Relaxed crystal structures

Li3LaCrN3 (R-3), relaxed in r2SCAN:
{"group": "R-3", "cell": {"a": 5.768, "c": 18.996}, "sites": [["La", "6c", 0, 0, 0.34], ["Cr", "6c", 0, 0, 0.0603], ["N", "18f", 0.3003, -0.0047, 0.0891], ["Li", "18f", 0.6383, 0.0255, 0.132]]}

Li3LaCrN3 (P-31m), relaxed in r2SCAN:
{"group": "P-31m", "cell": {"a": 5.71, "c": 6.381}, "sites": [["La", "2c", "1/3", "2/3", 0], ["Cr", "2e", 0, 0, 0.17], ["N", "6k", 0.3032, 0, 0.2652], ["Li", "6k", 0.653, 0, 0.3936]]}

Ca3La3Cr2N7 (R3), relaxed in r2SCAN:
{"group": "R3", "cell": {"a": 9.138, "c": 9.626}, "sites": [["La", "9b", 0.2588, 0.202, 0.345], ["Ca", "9b", 0.7493, 0.8034, 0.6423], ["Cr", "3a", 0, 0, 0.1054], ["Cr", "3a", 0, 0, 0.868], ["N", "9b", 0.7936, 0.8337, 0.1687], ["N", "9b", 0.2105, 0.1641, 0.8108], ["N", "3a", 0, 0, 0.4783]]}

Ca3La4Cr2N8 (C2/m), relaxed in r2SCAN:
{"group": "I2/m", "cell": {"a": 9.592, "b": 6.999, "c": 8.607, "beta": 110.79}, "sites": [["La", "8j", 0.4, 0.2615, 0.1456], ["Ca", "2b", 0, 0.5, 0], ["Ca", "4i", 0.2636, 0, 0.7462], ["Cr", "4i", 0.1151, 0, 0.0014], ["N", "4i", 0.2478, 0, 0.2142], ["N", "8j", 0.1429, 0.2213, 0.9001], ["N", "2d", 0.5, 0, 0], ["N", "2c", 0, 0, 0.5]]}

CaLaCrO4 (Aem2), relaxed in r2SCAN:
{"group": "Aem2", "cell": {"a": 5.476, "b": 5.402, "c": 12.042}, "sites": [["La", "4c", 0.2415, 0.25, 0.359], ["Ca", "4c", 0.2669, 0.25, 0.6415], ["Cr", "4c", 0.2495, 0.25, 0.0073], ["O", "4c", 0.2939, 0.25, 0.1706], ["O", "4c", 0.2152, 0.25, 0.833], ["O", "4a", 0, 0, 0.0146], ["O", "4b", 0.5, 0, 0.9917]]}
